Relaxed structures from a DFT study of an adlayer of N(CH3)2 on Si-terminated CoSi2(111)

They can include metastable forms and reference structures, such as a clean host or a free molecule. Learned potentials proposed many of the starting structures, and made any amorphous part.

A slab (C16Co36H48N8Si72), relaxed in rev-vdW-DF2 with the first 54 atoms held:
180
Lattice="11.3475 0 0 -5.6737 9.8272 0 0 0 30" pbc="T T F"
Si 0 2.184 6
Si 3.783 2.184 6
Si 7.565 2.184 6
Si -1.891 5.46 6
Si 1.891 5.46 6
Si 5.674 5.46 6
Si -3.782 8.735 6
Si 0 8.735 6
Si 3.783 8.735 6
Co 1.891 1.092 6.772
Co 5.674 1.092 6.772
Co 9.456 1.092 6.772
Co 0 4.368 6.772
Co 3.783 4.368 6.772
Co 7.565 4.368 6.772
Co -1.891 7.643 6.772
Co 1.891 7.643 6.772
Co 5.674 7.643 6.772
Si 0 0 7.544
Si 3.783 0 7.544
Si 7.565 0 7.544
Si -1.891 3.276 7.544
Si 1.891 3.276 7.544
Si 5.674 3.276 7.544
Si -3.783 6.552 7.544
Si 0 6.552 7.544
Si 3.783 6.552 7.544
Si 1.891 1.092 9.088
Si 5.674 1.092 9.088
Si 9.456 1.092 9.088
Si 0 4.368 9.088
Si 3.783 4.368 9.088
Si 7.565 4.368 9.088
Si -1.891 7.643 9.088
Si 1.891 7.643 9.088
Si 5.674 7.643 9.088
Co 0 0 9.861
Co 3.783 0 9.861
Co 7.565 0 9.861
Co -1.891 3.276 9.861
Co 1.891 3.276 9.861
Co 5.674 3.276 9.861
Co -3.783 6.552 9.861
Co 0 6.552 9.861
Co 3.783 6.552 9.861
Si 0 2.184 10.633
Si 3.783 2.184 10.633
Si 7.565 2.184 10.633
Si -1.891 5.46 10.633
Si 1.891 5.46 10.633
Si 5.674 5.46 10.633
Si -3.782 8.735 10.633
Si 0 8.735 10.633
Si 3.783 8.735 10.633
Si 3.824 0 12.141
Si 5.707 3.26 12.146
Si -3.75 6.523 12.146
Si -0.012 0.046 12.173
Si -1.804 3.256 12.191
Si 1.886 3.282 12.205
Si 0.057 6.494 12.195
Si 3.719 6.554 12.192
Si 1.967 9.805 12.182
Co 7.641 2.195 12.903
Co -1.859 5.432 12.902
Co 5.667 5.44 12.891
Co -3.739 8.737 12.874
Co 0.038 8.702 12.903
Co 3.853 2.161 13.015
Co 3.819 8.752 13.119
Co 0.016 2.182 13.189
Co 1.863 5.421 13.234
Si 5.729 7.618 13.435
Si 5.767 1.07 13.503
Si 1.943 1.071 13.563
Si 3.807 4.355 13.592
Si 7.549 4.376 13.609
Si -1.881 7.625 13.58
Si 1.867 7.656 13.716
Si 9.406 1.135 13.84
Si -0.093 4.391 13.911
Si 7.373 2.398 15.222
Si -2.098 5.558 15.158
Si 5.34 5.572 15.236
Si -4.012 8.927 15.177
Si -0.341 8.897 15.203
Si 3.409 2.425 15.334
Si 3.432 8.949 15.416
Si -0.395 2.348 15.499
Si 1.384 5.577 15.625
Co 5.35 7.85 15.585
Co 5.321 1.347 15.655
Co 1.53 1.222 15.79
Co 3.388 4.62 15.794
Co -2.168 7.757 15.839
Co 7.246 4.565 15.864
Co 1.518 7.838 15.966
Si 7.216 6.769 16.187
Co 9.108 1.263 16.303
Co -0.486 4.473 16.294
Si 7.111 0.258 16.398
Si 3.487 0.2 16.624
Si 5.367 3.501 16.741
Si 3.519 6.812 16.728
Si 1.589 3.262 16.823
Si 11.081 0.07 16.852
Si -0.357 6.857 17.008
H 7.813 4.447 17.647
H -2.482 5.896 17.749
Si 9.066 2.386 18.128
N -1.507 4.033 18.091
H -3.837 8.289 18.146
C -2.66 4.911 18.185
N 3.858 0.022 18.343
H 1.952 5.44 18.33
H 6.046 7.298 18.278
H 1.884 8.572 18.308
H 5.774 0.9 18.423
H 0.089 8.954 18.354
N 1.927 3.357 18.549
N 5.427 3.589 18.53
H 3.531 4.699 18.483
N 3.539 7.288 18.454
H 3.416 9.413 18.47
N 5.753 9.386 18.54
C 6.557 8.188 18.684
H 3.968 2.131 18.769
C 2.504 4.645 18.841
N -0.45 6.912 18.828
C 2.871 8.517 18.789
C -0.436 9.823 18.757
H -2.483 7.444 18.938
H 2.002 0.57 19.043
H 0.295 4.594 19.005
H 6.488 5.378 18.963
H 8.384 5.039 19.222
H 7.462 0.523 19.346
C -0.667 4.201 19.284
H 1.589 6.783 19.338
C 2.939 0.185 19.436
C 4.634 2.739 19.375
C 6.189 4.434 19.426
H 4.605 5.789 19.412
H 0.875 1.889 19.609
C 4.127 6.723 19.643
C -1.64 7.217 19.585
H 10.435 1.004 19.711
H -4.564 7.996 19.743
C 10.988 0.065 19.825
N 8.499 2.284 19.81
C 1.567 2.704 19.783
H -0.544 3.237 19.769
H 7.061 3.891 19.797
C 0.622 6.918 19.802
H 2.467 4.831 19.921
H 2.723 8.547 19.873
H -0.375 9.77 19.854
H 5.264 2.104 20.017
H -1.116 4.873 20.013
H -2.951 9.088 19.987
H 4.042 3.357 20.069
H 4.878 7.372 20.112
H 3.355 0.868 20.187
C 7.754 1.106 20.214
H -1.444 8.073 20.246
H 2.44 2.325 20.319
H 5.582 4.668 20.319
H -1.924 6.397 20.28
H 3.359 6.54 20.423
H 0.626 7.873 20.363
H 4.649 9.197 20.361
H 0.499 0.246 20.5
H 1.106 3.417 20.488
H 0.478 6.118 20.559
H 6.84 1.406 20.754
H 8.349 0.474 20.9
H 8.876 4.098 20.92
C 8.786 3.019 21.052
H 9.709 2.649 21.54
H 7.953 2.854 21.754

A slab (C18Co36H54N9Si72), relaxed in rev-vdW-DF2 with the first 54 atoms held:
189
Lattice="11.3475 0 0 -5.6737 9.8272 0 0 0 30" pbc="T T F"
Si 0 2.184 6
Si 3.783 2.184 6
Si 7.565 2.184 6
Si -1.891 5.46 6
Si 1.891 5.46 6
Si 5.674 5.46 6
Si -3.782 8.735 6
Si 0 8.735 6
Si 3.783 8.735 6
Co 1.891 1.092 6.772
Co 5.674 1.092 6.772
Co 9.456 1.092 6.772
Co 0 4.368 6.772
Co 3.783 4.368 6.772
Co 7.565 4.368 6.772
Co -1.891 7.643 6.772
Co 1.891 7.643 6.772
Co 5.674 7.643 6.772
Si 0 0 7.544
Si 3.783 0 7.544
Si 7.565 0 7.544
Si -1.891 3.276 7.544
Si 1.891 3.276 7.544
Si 5.674 3.276 7.544
Si -3.783 6.552 7.544
Si 0 6.552 7.544
Si 3.783 6.552 7.544
Si 1.891 1.092 9.088
Si 5.674 1.092 9.088
Si 9.456 1.092 9.088
Si 0 4.368 9.088
Si 3.783 4.368 9.088
Si 7.565 4.368 9.088
Si -1.891 7.643 9.088
Si 1.891 7.643 9.088
Si 5.674 7.643 9.088
Co 0 0 9.861
Co 3.783 0 9.861
Co 7.565 0 9.861
Co -1.891 3.276 9.861
Co 1.891 3.276 9.861
Co 5.674 3.276 9.861
Co -3.783 6.552 9.861
Co 0 6.552 9.861
Co 3.783 6.552 9.861
Si 0 2.184 10.633
Si 3.783 2.184 10.633
Si 7.565 2.184 10.633
Si -1.891 5.46 10.633
Si 1.891 5.46 10.633
Si 5.674 5.46 10.633
Si -3.782 8.735 10.633
Si 0 8.735 10.633
Si 3.783 8.735 10.633
Si -1.858 3.247 12.144
Si 1.924 3.247 12.144
Si 5.707 3.247 12.144
Si -0.017 6.549 12.151
Si 3.765 6.549 12.151
Si 7.548 6.549 12.151
Si -1.909 9.817 12.163
Si 1.873 9.817 12.163
Si 5.656 9.817 12.163
Co 0.037 2.155 12.935
Co 3.819 2.155 12.935
Co 7.602 2.155 12.935
Co -1.922 5.425 13.004
Co 1.861 5.425 13.004
Co 5.643 5.425 13.004
Co -3.83 8.745 13.064
Co -0.048 8.745 13.064
Co 3.735 8.745 13.064
Si -0.01 4.328 13.538
Si 3.773 4.328 13.538
Si 7.555 4.328 13.538
Si -1.932 7.622 13.552
Si 1.85 7.622 13.552
Si 5.633 7.622 13.552
Si 1.948 1.147 13.717
Si 5.731 1.147 13.717
Si 9.513 1.147 13.717
Si 0.309 2.399 15.231
Si 4.092 2.399 15.231
Si 7.874 2.399 15.23
Si -1.255 5.779 15.257
Si 2.527 5.779 15.257
Si 6.31 5.779 15.257
Si -3.274 9.027 15.303
Si 0.509 9.027 15.303
Si 4.291 9.027 15.303
Co 0.637 4.64 15.675
Co 4.42 4.64 15.675
Co 8.202 4.64 15.675
Co -1.323 7.945 15.682
Co 2.459 7.945 15.682
Co 6.242 7.945 15.682
Co 2.202 1.392 16.059
Co 5.985 1.392 16.059
Co 9.767 1.392 16.059
Si 0.286 0.17 16.701
Si 4.069 0.17 16.701
Si 7.851 0.17 16.701
Si -1.245 3.738 16.686
Si 2.538 3.738 16.686
Si 6.321 3.738 16.685
Si -2.998 6.811 16.748
Si 0.784 6.811 16.748
Si 4.566 6.811 16.748
H 2.305 1.154 17.609
H 6.088 1.154 17.609
H 9.87 1.153 17.609
H 0.598 2.194 17.885
H 4.381 2.194 17.885
H 8.163 2.194 17.886
C 1.649 2.008 18.149
C 5.431 2.008 18.149
C 9.213 2.008 18.149
H 0.48 4.407 18.288
H 4.263 4.407 18.288
H 8.045 4.407 18.288
H -0.983 7.694 18.349
H 2.799 7.694 18.349
H 6.582 7.694 18.349
H -3.476 8.89 18.268
H 0.306 8.89 18.268
H 4.089 8.89 18.269
N -1.401 3.19 18.405
N 2.382 3.19 18.405
N 6.164 3.19 18.405
H -0.942 5.486 18.474
H 2.841 5.486 18.474
H 6.623 5.486 18.474
N -2.856 6.447 18.511
N 0.927 6.446 18.512
N 4.709 6.447 18.511
N -5.421 9.689 18.467
N -1.639 9.689 18.467
N 2.144 9.689 18.468
C -4.444 8.659 18.727
C -0.661 8.659 18.727
C 3.121 8.659 18.727
C 0.099 5.299 18.782
C 3.881 5.299 18.782
C 7.663 5.299 18.782
H 1.635 1.385 19.035
H 5.418 1.385 19.035
H 9.2 1.385 19.035
H -0.31 1.606 19.549
H 3.473 1.606 19.548
H 7.255 1.606 19.548
C -0.14 0.543 19.694
C 3.643 0.543 19.694
C 7.425 0.543 19.694
C -1.543 3.531 19.828
C 2.24 3.53 19.828
C 6.022 3.53 19.828
C -2.563 7.035 19.822
C 1.22 7.035 19.822
C 5.002 7.035 19.822
H -2.374 8.093 19.809
H 1.409 8.093 19.809
H 5.191 8.093 19.809
H -4.297 8.578 19.804
H -0.514 8.578 19.804
H 3.268 8.578 19.804
H 0.102 5.111 19.855
H 3.885 5.111 19.855
H 7.667 5.112 19.855
H -1.81 4.566 20.021
H 1.973 4.566 20.022
H 5.755 4.566 20.022
H 2.739 0.112 20.162
H 6.521 0.112 20.162
H 10.303 0.112 20.162
H 1.435 2.917 20.263
H 5.217 2.917 20.263
H 8.999 2.917 20.263
H -1.685 6.54 20.282
H 2.098 6.54 20.282
H 5.88 6.54 20.282
H -0.627 3.314 20.407
H 3.156 3.313 20.407
H 6.938 3.314 20.407
H 0.659 0.458 20.455
H 4.441 0.458 20.455
H 8.224 0.458 20.455
H -3.409 6.879 20.512
H 0.373 6.879 20.512
H 4.156 6.879 20.512

A slab (C18Co36H54N9Si72), relaxed in rev-vdW-DF2 with the first 54 atoms held:
189
Lattice="11.3475 0 0 -5.6737 9.8272 0 0 0 30" pbc="T T F"
Si 0 2.184 6
Si 3.783 2.184 6
Si 7.565 2.184 6
Si -1.891 5.46 6
Si 1.891 5.46 6
Si 5.674 5.46 6
Si -3.782 8.735 6
Si 0 8.735 6
Si 3.783 8.735 6
Co 1.891 1.092 6.772
Co 5.674 1.092 6.772
Co 9.456 1.092 6.772
Co 0 4.368 6.772
Co 3.783 4.368 6.772
Co 7.565 4.368 6.772
Co -1.891 7.643 6.772
Co 1.891 7.643 6.772
Co 5.674 7.643 6.772
Si 0 0 7.544
Si 3.783 0 7.544
Si 7.565 0 7.544
Si -1.891 3.276 7.544
Si 1.891 3.276 7.544
Si 5.674 3.276 7.544
Si -3.783 6.552 7.544
Si 0 6.552 7.544
Si 3.783 6.552 7.544
Si 1.891 1.092 9.088
Si 5.674 1.092 9.088
Si 9.456 1.092 9.088
Si 0 4.368 9.088
Si 3.783 4.368 9.088
Si 7.565 4.368 9.088
Si -1.891 7.643 9.088
Si 1.891 7.643 9.088
Si 5.674 7.643 9.088
Co 0 0 9.861
Co 3.783 0 9.861
Co 7.565 0 9.861
Co -1.891 3.276 9.861
Co 1.891 3.276 9.861
Co 5.674 3.276 9.861
Co -3.783 6.552 9.861
Co 0 6.552 9.861
Co 3.783 6.552 9.861
Si 0 2.184 10.633
Si 3.783 2.184 10.633
Si 7.565 2.184 10.633
Si -1.891 5.46 10.633
Si 1.891 5.46 10.633
Si 5.674 5.46 10.633
Si -3.782 8.735 10.633
Si 0 8.735 10.633
Si 3.783 8.735 10.633
Si 0.019 0.005 12.174
Si 7.592 0.008 12.161
Si 1.873 3.259 12.19
Si 5.656 3.263 12.161
Si 9.439 3.282 12.163
Si 0.04 6.546 12.168
Si 3.774 6.538 12.168
Si -3.747 6.57 12.158
Si -1.826 9.824 12.168
Co 5.683 5.479 12.917
Co -3.715 8.747 12.914
Co -0.072 2.177 13.001
Co 3.789 2.163 13.008
Co 7.52 2.175 12.992
Co 1.894 5.447 13.047
Co -1.855 5.488 12.963
Co 0.083 8.724 12.954
Co 3.795 8.725 12.953
Si 7.569 4.385 13.531
Si 3.809 4.349 13.645
Si 5.721 7.665 13.65
Si 1.888 1.104 13.682
Si 5.623 1.046 13.785
Si 9.37 1.054 13.77
Si 0.008 4.395 13.768
Si 1.92 7.609 13.777
Si -1.814 7.678 13.76
Si 0.055 2.262 15.222
Si 5.73 5.429 15.178
Si 0.173 8.674 15.221
Si 3.772 8.672 15.2
Si -3.639 8.789 15.165
Si 7.314 2.121 15.266
Si -1.762 5.604 15.253
Si 3.772 2.041 15.413
Si 1.781 5.49 15.41
Co 7.636 4.382 15.74
Co 1.717 1.079 15.948
Co 3.787 4.329 15.892
Co 5.737 7.768 15.92
Co 5.663 0.894 16.223
Si 9.367 2.908 16.214
Co -0.093 4.413 16.225
Co -1.704 7.833 16.187
Co 8.608 0.567 16.302
Si 3.884 6.513 16.369
Si -3.675 6.636 16.364
Co 1.928 7.704 16.361
Si 10.893 0.202 16.774
Si 5.737 3.245 16.828
Si 1.816 3.332 16.836
Si -0.022 6.598 17.245
H 2.078 1.347 17.545
H -3.438 9.325 17.511
N -1.432 3.718 17.731
H 5.292 5.39 17.775
N 6.7 6.993 17.827
H 7.925 4.417 17.869
N 3.305 7.062 17.95
Si -0.925 9.194 17.949
Si 1.514 9.433 17.918
C 1.791 0.348 18.041
H 7.968 2.219 17.965
H -2.182 5.679 18.021
H 3.973 2.069 18.198
H 4.037 3.855 18.154
C -2.421 4.644 18.27
H 2.28 5.277 18.252
N 0.406 0.229 18.359
C 5.972 5.917 18.446
H 0.029 2.459 18.512
H 5.109 7.984 18.49
H 3.754 9.057 18.487
H 9.769 1.786 18.552
N 2.171 3.097 18.636
N 6.235 3.211 18.645
C -1.008 2.714 18.691
C 3.59 2.991 18.678
C 4.056 8.033 18.729
H -3.198 8.213 18.733
H 6.708 5.23 18.82
C 2.792 6.04 18.831
H 2.416 0.513 18.923
C 7.398 2.41 18.876
N -0.246 6.208 19.031
C -4.008 7.554 19.006
H 0.913 4.505 19.178
H 7.115 1.439 19.274
H 5.41 6.295 19.305
H 5.435 1.512 19.447
H -2.466 4.557 19.361
H 3.601 5.55 19.398
H -1.8 7.494 19.351
H 2.119 6.494 19.542
H 8.047 2.87 19.632
H -3.607 6.723 19.601
H 6.61 8.06 19.639
H 3.918 3.006 19.71
H -1.163 3.06 19.718
N 1.862 9.323 19.719
N -1.369 9.618 19.703
C 0.103 0.242 19.779
C 0.33 5.155 19.807
H 3.878 7.846 19.795
C -1.237 6.762 19.895
H 9.016 0.992 19.972
C 1.767 2.806 20.017
C 5.943 3.765 19.981
H 5.087 4.437 20.028
H 0.757 7.599 19.994
H -0.406 1.15 20.123
H 5.157 9.234 20.11
H 0.702 2.757 20.204
H 1.035 0.179 20.348
C 5.023 0.916 20.252
H -0.463 4.582 20.316
H -1.928 5.989 20.283
H 2.204 1.852 20.351
H 6.82 4.324 20.367
C 8.408 0.303 20.547
H 0.957 5.546 20.639
C 1.335 8.301 20.583
H 5.781 2.96 20.715
H 2.183 3.585 20.687
H -2.836 8.319 20.676
H 4.326 1.554 20.823
H -0.791 7.213 20.794
C -2.198 9.183 20.835
H 5.804 0.611 20.966
H 2.157 7.756 21.1
H 3.41 9.481 21.137
H 2.828 0.191 21.163
H 7.826 0.895 21.288
H 0.712 8.723 21.399
H -1.548 8.957 21.703

A slab (C18Co36H54N9Si72), relaxed in rev-vdW-DF2 with the first 54 atoms held:
189
Lattice="11.3475 0 0 -5.6737 9.8272 0 0 0 30" pbc="T T F"
Si 0 2.184 6
Si 3.783 2.184 6
Si 7.565 2.184 6
Si -1.891 5.46 6
Si 1.891 5.46 6
Si 5.674 5.46 6
Si -3.782 8.735 6
Si 0 8.735 6
Si 3.783 8.735 6
Co 1.891 1.092 6.772
Co 5.674 1.092 6.772
Co 9.456 1.092 6.772
Co 0 4.368 6.772
Co 3.783 4.368 6.772
Co 7.565 4.368 6.772
Co -1.891 7.643 6.772
Co 1.891 7.643 6.772
Co 5.674 7.643 6.772
Si 0 0 7.544
Si 3.783 0 7.544
Si 7.565 0 7.544
Si -1.891 3.276 7.544
Si 1.891 3.276 7.544
Si 5.674 3.276 7.544
Si -3.783 6.552 7.544
Si 0 6.552 7.544
Si 3.783 6.552 7.544
Si 1.891 1.092 9.088
Si 5.674 1.092 9.088
Si 9.456 1.092 9.088
Si 0 4.368 9.088
Si 3.783 4.368 9.088
Si 7.565 4.368 9.088
Si -1.891 7.643 9.088
Si 1.891 7.643 9.088
Si 5.674 7.643 9.088
Co 0 0 9.861
Co 3.783 0 9.861
Co 7.565 0 9.861
Co -1.891 3.276 9.861
Co 1.891 3.276 9.861
Co 5.674 3.276 9.861
Co -3.783 6.552 9.861
Co 0 6.552 9.861
Co 3.783 6.552 9.861
Si 0 2.184 10.633
Si 3.783 2.184 10.633
Si 7.565 2.184 10.633
Si -1.891 5.46 10.633
Si 1.891 5.46 10.633
Si 5.674 5.46 10.633
Si -3.782 8.735 10.633
Si 0 8.735 10.633
Si 3.783 8.735 10.633
Si 9.475 3.224 12.172
Si 1.924 3.274 12.176
Si 5.68 3.272 12.177
Si 0.019 6.539 12.17
Si -3.761 6.55 12.178
Si 3.805 6.575 12.182
Si -5.656 9.811 12.189
Si -1.889 9.81 12.192
Si 1.897 9.805 12.184
Co 0.057 2.161 12.936
Co -1.861 5.41 12.886
Co 1.897 5.478 12.944
Co 0.002 8.708 12.928
Co 3.802 2.168 12.988
Co 7.551 2.15 12.954
Co 5.701 5.48 12.98
Co -3.793 8.72 12.993
Co 3.795 8.758 12.972
Si 3.779 4.386 13.602
Si 7.571 4.353 13.633
Si 9.481 1.115 13.702
Si 0.036 4.359 13.704
Si -1.89 7.604 13.689
Si 1.907 7.652 13.732
Si 5.664 1.03 13.76
Si 1.938 1.058 13.772
Si 5.656 7.65 13.766
Si -1.849 5.403 15.126
Si 7.462 2.127 15.243
Si 0.169 2.204 15.193
Si -0.051 8.616 15.237
Si 3.793 2.128 15.314
Si 1.836 5.502 15.267
Si 5.746 5.487 15.291
Si -3.808 8.717 15.334
Si 3.771 8.877 15.257
Co 3.862 4.351 15.826
Co 7.688 4.298 15.877
Co 9.497 1.455 16.028
Co -1.96 7.521 15.972
Co 1.96 7.764 16.03
Co 5.632 0.952 16.102
Co 1.934 1.058 16.148
Co -0.001 4.306 16.061
Co 5.558 7.713 16.106
Si 5.751 3.315 16.64
Si 11.228 0.191 16.735
Si 7.465 6.515 16.726
Si 7.838 0.176 16.829
Si 2.049 3.427 16.777
Si 3.61 6.352 16.79
Si -1.864 9.561 16.901
Si -0.593 6.196 17.111
H 6.001 0.576 17.533
Si -1.137 3.029 17.456
H 7.92 3.93 17.63
H 1.786 7.31 17.568
H 2.205 0.738 17.656
H 5.723 7.471 17.697
H 0.167 8.322 17.877
H 3.961 8.254 18.03
C 5.392 1.476 18.159
H 4.304 1.632 18.159
H 0.555 1.767 18.235
C 1.208 8.138 18.178
C 1.647 1.594 18.306
N 6.093 2.698 18.327
C 5.018 8.215 18.302
C 8.138 4.711 18.421
H -2.161 5.037 18.376
N 7.226 5.82 18.405
N 2.364 2.797 18.48
H 4.014 3.987 18.514
H 5.386 5.092 18.547
H -3.914 8.598 18.539
N 1.949 9.314 18.516
N 5.561 9.508 18.473
N 3.521 6.049 18.573
H -2.595 7.414 18.606
H 1.625 5.341 18.731
N -1.973 9.41 18.776
H 9.359 0.845 18.878
C 4.37 4.929 18.921
N -0.359 6.069 18.859
H 5.612 0.801 18.991
H 0.413 4.104 18.953
H 1.171 7.483 19.042
C -2.94 8.366 19.002
H 8.041 1.994 19.083
H 1.78 0.935 19.169
N -1.391 2.835 19.196
C 0.671 5.122 19.229
H 5.1 7.627 19.212
H 8.025 4.124 19.329
C 9.048 1.731 19.427
H 3.005 7.825 19.617
H -0.876 7.954 19.627
C 6.011 3.036 19.744
C 7.014 6.254 19.785
C 3.234 6.785 19.802
C 11.267 0.032 19.889
C 2.318 3.139 19.907
H 6.66 7.275 19.87
C 1.735 9.588 19.949
H 6.361 4.032 19.973
H 4.399 4.848 20.011
C -0.696 6.938 19.977
C 3.838 0.24 20.09
H -0.077 1.111 20.063
H 4.264 1.236 20.075
H 4.991 2.947 20.146
H 2.536 4.181 20.108
H -3.086 8.252 20.077
H 7.054 0.762 20.179
H 6.638 2.351 20.337
H -1.241 4.687 20.254
H 0.806 5.152 20.315
H 6.253 5.641 20.292
H 0.97 8.902 20.337
H 1.337 2.902 20.353
C -1.357 3.625 20.43
H -3.412 6.173 20.386
H 2.4 6.333 20.368
H -4.862 9.429 20.387
H 4.713 9.445 20.409
H 9.04 1.505 20.499
H 3.062 2.549 20.458
H -1.583 6.589 20.537
H 4.1 6.769 20.492
H 2.861 0.334 20.597
H 2.644 9.425 20.554
H 0.132 6.966 20.705
H -1.207 9.454 20.771
H 9.042 3.497 20.979
H -0.552 3.277 21.107

A slab (C18Co36H54N9Si72), relaxed in rev-vdW-DF2 with the first 54 atoms held:
189
Lattice="11.3475 0 0 -5.6737 9.8272 0 0 0 30" pbc="T T F"
Si 0 2.184 6
Si 3.783 2.184 6
Si 7.565 2.184 6
Si -1.891 5.46 6
Si 1.891 5.46 6
Si 5.674 5.46 6
Si -3.782 8.735 6
Si 0 8.735 6
Si 3.783 8.735 6
Co 1.891 1.092 6.772
Co 5.674 1.092 6.772
Co 9.456 1.092 6.772
Co 0 4.368 6.772
Co 3.783 4.368 6.772
Co 7.565 4.368 6.772
Co -1.891 7.643 6.772
Co 1.891 7.643 6.772
Co 5.674 7.643 6.772
Si 0 0 7.544
Si 3.783 0 7.544
Si 7.565 0 7.544
Si -1.891 3.276 7.544
Si 1.891 3.276 7.544
Si 5.674 3.276 7.544
Si -3.783 6.552 7.544
Si 0 6.552 7.544
Si 3.783 6.552 7.544
Si 1.891 1.092 9.088
Si 5.674 1.092 9.088
Si 9.456 1.092 9.088
Si 0 4.368 9.088
Si 3.783 4.368 9.088
Si 7.565 4.368 9.088
Si -1.891 7.643 9.088
Si 1.891 7.643 9.088
Si 5.674 7.643 9.088
Co 0 0 9.861
Co 3.783 0 9.861
Co 7.565 0 9.861
Co -1.891 3.276 9.861
Co 1.891 3.276 9.861
Co 5.674 3.276 9.861
Co -3.783 6.552 9.861
Co 0 6.552 9.861
Co 3.783 6.552 9.861
Si 0 2.184 10.633
Si 3.783 2.184 10.633
Si 7.565 2.184 10.633
Si -1.891 5.46 10.633
Si 1.891 5.46 10.633
Si 5.674 5.46 10.633
Si -3.782 8.735 10.633
Si 0 8.735 10.633
Si 3.783 8.735 10.633
Si 7.574 6.507 12.148
Si 7.567 0.008 12.194
Si 9.458 3.207 12.17
Si 1.878 3.28 12.165
Si 5.674 3.288 12.155
Si 0.047 6.56 12.167
Si 3.823 6.58 12.198
Si -1.858 9.805 12.164
Si 5.67 9.8 12.171
Co -1.877 5.388 12.836
Co 3.77 2.186 12.937
Co -3.755 8.674 12.943
Co -0.017 2.154 13.007
Co 7.532 2.197 12.96
Co 5.732 5.448 13.044
Co 1.922 5.478 12.97
Co 3.774 8.794 13.043
Co 0.024 8.747 13.078
Si 1.884 1.053 13.519
Si 3.801 4.377 13.607
Si -1.853 7.556 13.586
Si 5.641 1.143 13.718
Si 0.06 4.352 13.695
Si 1.93 7.638 13.742
Si 5.648 7.672 13.677
Si 9.424 1.138 13.824
Si 7.62 4.366 13.799
Si -1.784 5.378 15.028
Si 3.471 2.047 15.208
Si 7.449 2.258 15.222
Si -3.53 8.288 15.232
Si 2.075 5.431 15.3
Si -0.075 2.297 15.367
Si 5.88 5.598 15.361
Si 3.63 8.886 15.417
Si 0.093 9.029 15.388
Co 1.667 0.702 15.72
Co 3.995 4.189 15.844
Co -1.411 7.426 15.851
Co 5.686 7.875 15.929
Co 0.142 4.564 16.027
Co 5.487 1.45 16.062
Co 1.739 7.597 16.063
Co 9.287 1.382 16.205
Co 8.083 4.212 16.269
Si -2.029 9.65 16.506
Si 3.864 6.619 16.678
Si 1.911 3.183 16.767
Si 11.072 0.205 16.922
Si 7.41 0.284 16.915
Si 6.032 3.641 16.931
Si -2.113 5.836 17.456
H 5.994 7.353 17.537
Si 0.346 6.314 17.594
H 5.439 1.188 17.704
H -3.767 8.271 17.75
H 3.825 2.137 17.838
Si 8.734 2.839 17.862
H -0.349 3.348 18.077
H 2.208 5.171 18.109
C 6.586 8.105 18.17
N -1.965 9.475 18.222
C 4.811 1.972 18.287
H 0.005 8.738 18.321
H 3.603 9.021 18.335
H -0.056 1.641 18.386
H 6.474 5.683 18.364
N 3.999 6.229 18.399
N 1.635 2.885 18.524
H 3.628 4.178 18.484
N 5.838 9.287 18.52
N 5.574 3.13 18.606
H 2.332 7.859 18.648
N 7.399 0.066 18.69
C 0.244 2.649 18.692
C 3.137 5.128 18.693
H -1.282 7.583 18.655
H 2.09 0.769 18.812
C -0.982 8.614 18.778
C 2.693 8.857 18.933
H 7.316 4.331 19.058
C 7.198 5.403 19.143
N -2.87 6.072 19.062
H 6.712 7.498 19.06
C 2.829 0.097 19.239
H 4.666 1.37 19.174
H 9.691 0.877 19.274
N 0.362 6.247 19.424
H 4.764 7.85 19.448
H -0.858 4.538 19.503
N 8.841 2.73 19.642
C 4.395 6.862 19.634
H -0.023 2.773 19.732
H 2.833 5.18 19.742
H -3.329 9.08 19.719
H 3.336 2.671 19.77
C 2.273 2.826 19.831
C 6.778 0.606 19.886
H 6.903 1.689 19.943
H -0.904 8.8 19.854
H 5.718 0.376 20.003
C 5.446 3.492 20.021
H 2.977 8.86 19.988
C 5.827 9.52 19.968
H 3.387 0.595 20.058
C 9.452 1.515 20.116
C -0.183 5.113 20.13
H 6.749 5.633 20.115
H 1.126 8.1 20.122
H 4.829 4.381 20.199
H 5.162 6.294 20.179
H 0.574 0.66 20.26
C -2.622 6.745 20.334
H 3.542 6.939 20.325
H 1.858 1.998 20.423
H 2.11 3.728 20.437
H -1.624 7.153 20.414
H 4.834 9.431 20.422
H 6.401 3.638 20.519
H 0.605 4.465 20.54
C 0.89 7.107 20.465
H -3.339 7.566 20.509
H -4.916 8.751 20.467
H 4.966 2.659 20.558
H -0.994 1.75 20.697
H 7.244 0.152 20.771
H 8.8 0.986 20.823
H 8.225 4.458 20.756
C 8.648 3.476 20.883
H -0.749 5.454 21.01
H 1.788 6.67 20.954
H -2.762 6.062 21.188
H 0.142 7.215 21.278
H -1.732 3.585 21.407
H 8 2.889 21.563
